Relaxed structures: PtTeS on PdS2

In the stack, the two sheets are strained by up to about 3% to share a cell.

The stack (Pd12Pt15S39Te15), relaxed in r2SCAN+rVV10:
81
Lattice="11.157 0 0 -5.5785 16.2389 0 0 0 21.0316" pbc="T T F"
S 4.944 3.268 7.001
S 7.761 4.848 7.028
S -0.612 8.668 7.021
S 4.944 8.682 6.966
S -3.402 10.274 7.015
S 2.155 10.263 6.976
S -0.626 14.095 7.017
S 4.964 14.094 7.045
S 2.173 15.682 6.996
S -0.608 3.255 7.08
S 2.157 4.85 7.058
S -3.415 15.684 7.058
Pd 5.581 5.41 7.638
Pd -2.782 8.125 7.646
Pd 5.578 10.817 7.642
Pd 5.585 -0.001 7.651
Pd 2.792 2.706 7.702
Pd 8.371 2.705 7.688
Pd 0.001 5.409 7.72
Pd 2.788 8.125 7.656
Pd 0.004 10.821 7.657
Pd -2.787 13.535 7.682
Pd 2.787 13.536 7.657
Pd 5.579 16.233 7.719
S 6.199 7.564 8.206
S 3.392 11.377 8.239
S 8.963 0.535 8.31
S 3.43 0.551 8.301
S 6.192 2.162 8.262
S 3.416 5.984 8.284
S 8.977 5.976 8.309
S 0.617 7.576 8.313
S -2.155 11.383 8.278
S 6.199 12.95 8.29
S 0.615 12.979 8.277
S 0.623 2.146 8.361
S 0.313 4.514 11.328
S 7.731 4.496 11.344
S -1.56 7.756 11.331
S 0.319 10.992 11.324
S -1.556 14.25 11.326
S 2.182 14.255 11.338
S 5.887 1.239 11.37
S 2.16 1.258 11.372
S 9.619 1.274 11.376
S 4.043 4.492 11.358
S 2.195 7.753 11.355
S 5.875 7.767 11.409
S -3.451 10.987 11.367
S 4.066 10.993 11.396
S 5.881 14.286 11.368
Pt 0.312 13.16 12.542
Pt 0.309 0.184 12.602
Pt 4.025 0.163 12.574
Pt 7.753 0.17 12.577
Pt 2.168 3.421 12.568
Pt 5.89 3.41 12.582
Pt 9.609 3.427 12.566
Pt 0.311 6.669 12.55
Pt 4.03 6.661 12.595
Pt 7.747 6.665 12.572
Pt -1.553 9.912 12.551
Pt 2.176 9.913 12.57
Pt 5.889 9.917 12.639
Pt -3.415 13.168 12.561
Pt 4.033 13.171 12.58
Te 4.019 2.322 14.036
Te 7.761 2.33 14.037
Te 0.308 2.357 14.045
Te -1.541 5.587 14.022
Te 2.152 5.575 14.032
Te 5.898 5.566 14.042
Te 0.305 8.826 14.008
Te -1.548 12.073 14.002
Te 2.162 12.076 14.018
Te -3.408 15.312 14.041
Te 0.312 15.306 14.017
Te 4.007 8.813 14.068
Te 7.778 8.813 14.051
Te 5.894 12.1 14.056
Te 4.026 15.323 14.051
